Relaxed structures: Cu6CrO8

One point defect at a time was put into Cu6CrO8: Cu vacancy; H interstitial; F interstitial. The perfect cell has 30 atoms. Its lattice was held, and the atoms relaxed.

Cu6CrO8 (Fm-3m), spin-polarized, relaxed in PBEsol:
{"group": "Fm-3m", "cell": {"a": 8.965}, "sites": [["Cr", "4a", 0, 0, 0], ["Cu", "24d", 0, 0.25, 0.25], ["O", "32f", 0.1353, 0.1353, 0.1353]]}

A neutral Cu vacancy in Cu6CrO8 (Fm-3m), 30-atom cell, spin-polarized, relaxed in PBEsol:
{"group": "Pmmm", "cell": {"a": 6.339, "b": 6.339, "c": 8.965}, "sites": [["Cr", "1a", 0, 0, 0], ["Cr", "1h", 0.5, 0.5, 0.5], ["Cu", "8A", 0.2472, 0.2462, 0.2496], ["Cu", "1d", 0.5, 0, 0.5], ["Cu", "1e", 0, 0.5, 0], ["Cu", "1g", 0, 0.5, 0.5], ["O", "4u", 0, 0.2787, 0.1351], ["O", "4v", 0.5, 0.2265, 0.3629], ["O", "4w", 0.2508, 0, 0.1398], ["O", "4x", 0.2323, 0.5, 0.3635]]}

A neutral H interstitial in Cu6CrO8 (Fm-3m), 30-atom cell, spin-polarized, relaxed in PBEsol:
31
Lattice="0 -4.4826 -4.4826 0 -4.4826 4.4826 -8.9652 0 0" pbc="T T T"
Cr -8.842 -4.586 -4.307
O -7.646 -5.717 -3.176
O -1.146 -5.689 -3.204
O -7.743 -3.344 -3.093
Cu -2.233 -4.397 -2.261
Cu -8.864 -6.727 -2.166
Cu -4.503 -6.71 -2.183
Cu -4.524 -2.248 -2.162
Cu -0.019 -2.23 -2.18
Cu -6.679 -4.531 -2.091
H -2.02 -6.846 -2.047
O -1.509 -7.452 -1.44
O -3.286 -5.597 -1.199
O -3.23 -3.199 -1.211
O -7.832 -7.837 -1.055
O -5.703 -5.766 -1.062
O -5.661 -3.306 -1.104
O -7.743 -1.317 -1.067
Cu -2.233 -2.149 -0.013
Cu -6.76 -6.79 0.133
Cu -2.305 -6.64 0.077
Cr -4.51 -4.492 0.082
Cu -6.679 -2.319 0.121
O -1.169 -7.72 1.131
O -3.286 -3.211 1.187
O -5.769 -5.736 1.326
O -3.37 -5.69 1.28
O -5.703 -3.348 1.355
Cu -2.305 -4.488 2.229
Cu -6.76 -4.543 2.38
O -1.169 -5.541 3.309

A neutral F interstitial in Cu6CrO8 (Fm-3m), 30-atom cell, spin-polarized, relaxed in PBEsol:
31
Lattice="0 -4.4826 -4.4826 0 -4.4826 4.4826 -8.9652 0 0" pbc="T T T"
O -7.807 -3.323 -3.251
O -1.263 -3.323 -3.251
Cu -0.064 -6.708 -2.153
Cu -6.798 -4.537 -2.213
Cu -2.224 -4.545 -2.158
Cu -4.533 -2.307 -2.235
Cu -0.054 -2.302 -2.229
O -5.762 -5.753 -1.198
O -3.344 -5.755 -1.2
O -5.753 -3.327 -1.198
O -3.323 -3.329 -1.196
O -7.814 -1.269 -1.197
O -1.272 -1.28 -1.208
F -0.618 -5.102 -0.547
Cu -6.798 -6.768 0.018
Cu -2.224 -6.713 0.009
Cr -4.533 -4.546 0.009
Cu -6.791 -2.302 0.018
Cu -2.284 -2.315 0.012
Cr -0.071 -0.058 0.014
O -5.753 -5.753 1.228
O -3.323 -5.751 1.226
O -5.756 -3.327 1.227
O -3.327 -3.326 1.229
O -7.81 -1.266 1.233
O -1.271 -1.272 1.209
Cu -2.284 -4.543 2.239
Cu -6.791 -4.537 2.253
Cu -4.545 -2.298 2.256
O -7.81 -3.322 3.289
O -1.271 -3.346 3.283
